Relaxed point defects in Ti6Nb21C26 (Fm-3m)

Each is one defect in a periodic cell, named by the atoms that it adds and removes. Nearby atoms may have rearranged, and its site needn't be the most stable one. Unless it was free, the lattice is the bulk crystal's, which may come from another functional.

One interstitial H atom (C26HNb21Ti6), relaxed in r2SCAN with the lattice free:
54
Lattice="6.6796 0 -6.6796 -6.6796 -6.6796 0 0 6.6796 -6.6796" pbc="T T T"
C 0.002 2.178 -11.158
Nb 2.193 2.176 -11.16
Nb 4.491 4.473 -11.16
C 4.489 6.664 -11.158
C 4.45 2.217 -11.119
C 2.234 4.432 -11.119
Ti 0.002 -0.015 -11.01
Nb 0.002 -2.253 -8.909
Nb -2.235 -0.015 -8.909
C 0.002 -0.015 -8.92
Nb 2.24 -0.015 -8.909
C -2.229 2.217 -8.903
Nb 0.002 2.223 -8.909
C 2.234 2.217 -8.903
Nb 4.491 2.176 -8.862
C 4.45 4.432 -8.903
C 0.002 4.471 -8.864
Nb 2.193 4.473 -8.862
C 2.196 6.664 -8.864
Ti 0.002 -4.354 -6.671
Nb -2.235 -2.253 -6.671
C 0.002 -2.264 -6.671
Nb 2.24 -2.253 -6.671
Ti -4.336 -0.015 -6.671
C -2.246 -0.015 -6.671
Nb 0.002 -0.015 -6.671
C 2.251 -0.015 -6.671
Ti 4.341 -0.015 -6.671
C -4.484 2.178 -6.671
Nb -2.235 2.223 -6.671
C 0.002 2.234 -6.671
Nb 2.24 2.223 -6.671
C 4.489 2.178 -6.671
Ti 0.002 4.323 -6.671
C -2.191 4.471 -6.671
C 2.196 4.471 -6.671
H 0.002 6.664 -6.671
Nb -2.189 -4.504 -4.48
Nb -4.486 -2.206 -4.48
C -4.484 -0.015 -4.478
C 0.002 4.471 -4.478
C -4.445 -4.463 -4.439
Nb 0.002 -2.253 -4.433
C -2.229 -2.247 -4.439
Nb -2.235 -0.015 -4.433
C 0.002 -0.015 -4.422
Nb 2.24 -0.015 -4.433
Nb 0.002 2.223 -4.433
Ti 0.002 -0.015 -2.333
Nb -4.486 -4.504 -2.183
C -4.445 -2.247 -2.223
Nb -2.189 -2.206 -2.183
C -2.191 -0.015 -2.185
C 0.002 2.178 -2.185
